Relaxed structures from a DFT study of a free-standing (111) film of 5 cation layers cut from polar orthorhombic (Pca21) Hf0.5Zr0.5O2; polar axis c, Hf and Zr in alternate planes, at +3% biaxial strain, with 1 × (OH⁻ added on the positive face and H⁺ added on the negative face) per 48 Å² cell

They can include metastable forms, forms that only their symmetry keeps from distorting, and reference structures, such as a clean host or a free molecule. Many lattices were held, and may come from another functional. Learned potentials proposed many of the starting structures, and made any amorphous part.

A film (2 H, 10 Hf, 41 O and 10 Zr atoms), relaxed in r2SCAN+rVV10:
63
Lattice="7.3561 0 0 3.6477 6.5459 0 0 0 29.9" pbc="T T F"
H 6.615 5.501 7.011
O 6.718 4.755 7.604
O 1.029 0.221 8.439
O 9.128 6.083 8.521
O 3.754 2.392 8.586
Zr 1.946 1.746 9.329
O 7.123 2.621 9.315
Zr 3.582 5.32 9.27
Hf 5.375 1.447 9.379
Hf 7.452 4.76 9.418
O 3.557 0.247 10.083
O 9.349 3.871 10.052
O 5.35 4.683 10.211
O 6.706 0.158 10.622
O 4.849 2.125 11.279
O 1.725 1.525 11.36
O 7.502 4.713 11.694
Zr 3.65 0.487 12.136
Zr 5.562 3.853 12.106
Hf 9.164 3.507 12.234
O 3.516 4.665 12.341
Hf 7.493 0.306 12.454
O 7.285 2.35 12.937
O 5.645 5.985 13.01
O 5.428 0.192 13.118
O 3.065 2.156 13.379
O 5.401 3.605 14.233
O 8.58 4.196 14.167
O 0.159 0.238 14.614
Zr 7.311 2.584 15.005
Zr 9.229 5.9 15.04
Hf 5.48 5.542 15.134
O 3.549 0.171 15.204
Hf 3.795 2.358 15.243
O 3.588 4.411 15.807
O 5.652 1.527 15.877
O 1.748 2.227 15.948
O 6.782 4.247 16.254
O 9.108 5.694 17.145
O 4.911 6.211 17.061
O 3.822 2.325 17.458
Zr 1.92 1.399 17.884
Zr 3.624 4.641 17.862
Hf 5.484 1.118 18.05
O 7.233 2.233 18.054
Hf 7.481 4.457 18.126
O 9.311 3.597 18.728
O 7.261 6.473 18.676
O 5.444 4.225 18.814
O 10.481 6.31 19.155
O 4.872 1.783 19.95
O 1.803 1.262 19.952
O 7.523 4.455 20.367
Zr 5.544 3.592 20.731
Zr 3.652 0.113 20.809
Hf 1.726 3.084 20.787
Hf 7.317 0.062 21.037
O 3.492 4.136 21.01
O 7.215 2.144 21.459
O 5.474 5.674 21.468
O 9.077 6.331 21.712
O 2.855 1.725 22.133
H 3.351 2.048 22.889

A film (2 H, 10 Hf, 41 O and 10 Zr atoms), relaxed in r2SCAN+rVV10:
63
Lattice="7.3561 0 0 3.6477 6.5459 0 0 0 29.6" pbc="T T F"
H 8.988 3.996 6.981
O 8.395 3.515 7.569
O 1.035 0.227 8.169
O 9.118 6.045 8.233
O 3.733 2.435 8.338
Zr 1.816 1.907 8.908
Zr 3.594 5.344 9.062
Hf 5.29 1.424 9.156
O 6.978 2.647 9.288
Hf 7.593 4.698 9.256
O 3.649 0.178 9.824
O 9.409 3.933 9.95
O 5.393 4.704 9.878
O 6.673 0.155 10.372
O 1.729 1.522 11.017
O 4.771 2.137 11.039
O 7.513 4.682 11.409
Zr 5.566 3.841 11.811
Zr 3.641 0.473 11.851
Hf 9.2 3.458 12.003
O 3.56 4.66 12.089
Hf 7.516 0.31 12.182
O 7.305 2.337 12.669
O 5.665 5.973 12.734
O 5.43 0.187 12.843
O 3.039 2.124 13.131
O 5.414 3.582 13.944
O 8.577 4.191 13.906
O 0.173 0.231 14.337
Zr 7.316 2.571 14.736
Zr 9.235 5.898 14.761
O 3.553 0.156 14.947
Hf 5.485 5.521 14.859
Hf 3.803 2.341 14.983
O 3.604 4.395 15.531
O 5.66 1.511 15.61
O 1.752 2.222 15.688
O 6.773 4.227 15.987
O 4.913 6.197 16.787
O 9.114 5.675 16.871
O 3.83 2.31 17.189
Zr 1.925 1.38 17.615
Zr 3.63 4.625 17.589
Hf 5.49 1.099 17.782
O 7.237 2.216 17.789
Hf 7.486 4.44 17.854
O 7.267 6.456 18.406
O 9.318 3.58 18.458
O 5.448 4.212 18.545
O 10.487 6.293 18.884
O 1.808 1.245 19.683
O 4.877 1.766 19.68
O 7.528 4.439 20.095
Zr 3.658 0.098 20.54
Hf 1.731 3.068 20.516
Zr 5.548 3.578 20.461
O 3.498 4.119 20.739
Hf 7.324 0.046 20.767
O 7.221 2.128 21.19
O 5.48 5.658 21.2
O 9.084 6.315 21.441
O 2.861 1.709 21.863
H 3.356 2.034 22.619

A film (2 H, 10 Hf, 41 O and 10 Zr atoms), relaxed in r2SCAN+rVV10:
63
Lattice="7.3561 0 0 3.6477 6.5459 0 0 0 29.8" pbc="T T F"
H 6.53 5.49 6.98
O 6.709 4.733 7.54
O 1.041 0.188 8.365
O 9.139 6.05 8.449
O 3.766 2.359 8.513
O 7.134 2.589 9.239
Zr 3.592 5.287 9.197
Hf 5.385 1.414 9.306
Zr 1.959 1.712 9.258
Hf 7.46 4.727 9.347
O 3.566 0.216 10.011
O 9.36 3.838 9.98
O 5.358 4.653 10.143
O 6.718 0.127 10.548
O 4.858 2.093 11.206
O 1.735 1.493 11.289
O 7.511 4.679 11.618
Zr 5.572 3.82 12.034
Zr 3.658 0.458 12.066
Hf 9.173 3.476 12.161
O 3.524 4.634 12.27
Hf 7.501 0.273 12.382
O 7.294 2.317 12.865
O 5.655 5.953 12.939
O 5.437 0.16 13.046
O 3.075 2.125 13.308
O 8.587 4.163 14.096
O 5.411 3.574 14.162
O 0.168 0.205 14.543
Zr 7.319 2.551 14.934
Zr 9.238 5.866 14.969
O 3.557 0.139 15.133
Hf 5.489 5.509 15.063
Hf 3.803 2.326 15.174
O 3.596 4.378 15.737
O 5.66 1.494 15.808
O 1.755 2.193 15.879
O 6.79 4.214 16.185
O 4.92 6.178 16.992
O 9.116 5.662 17.075
O 3.83 2.292 17.39
Zr 1.929 1.364 17.817
Zr 3.632 4.609 17.791
Hf 5.491 1.085 17.982
O 7.24 2.199 17.987
Hf 7.487 4.423 18.058
O 7.269 6.44 18.609
O 9.32 3.565 18.661
O 5.45 4.192 18.748
O 10.488 6.276 19.088
O 1.81 1.229 19.884
O 4.878 1.75 19.883
O 7.53 4.422 20.3
Zr 3.661 0.081 20.744
Hf 1.733 3.051 20.719
Zr 5.551 3.56 20.666
O 3.5 4.101 20.949
Hf 7.325 0.029 20.97
O 7.223 2.111 21.392
O 5.481 5.642 21.401
O 9.085 6.299 21.645
O 2.861 1.691 22.066
H 3.358 2.018 22.82
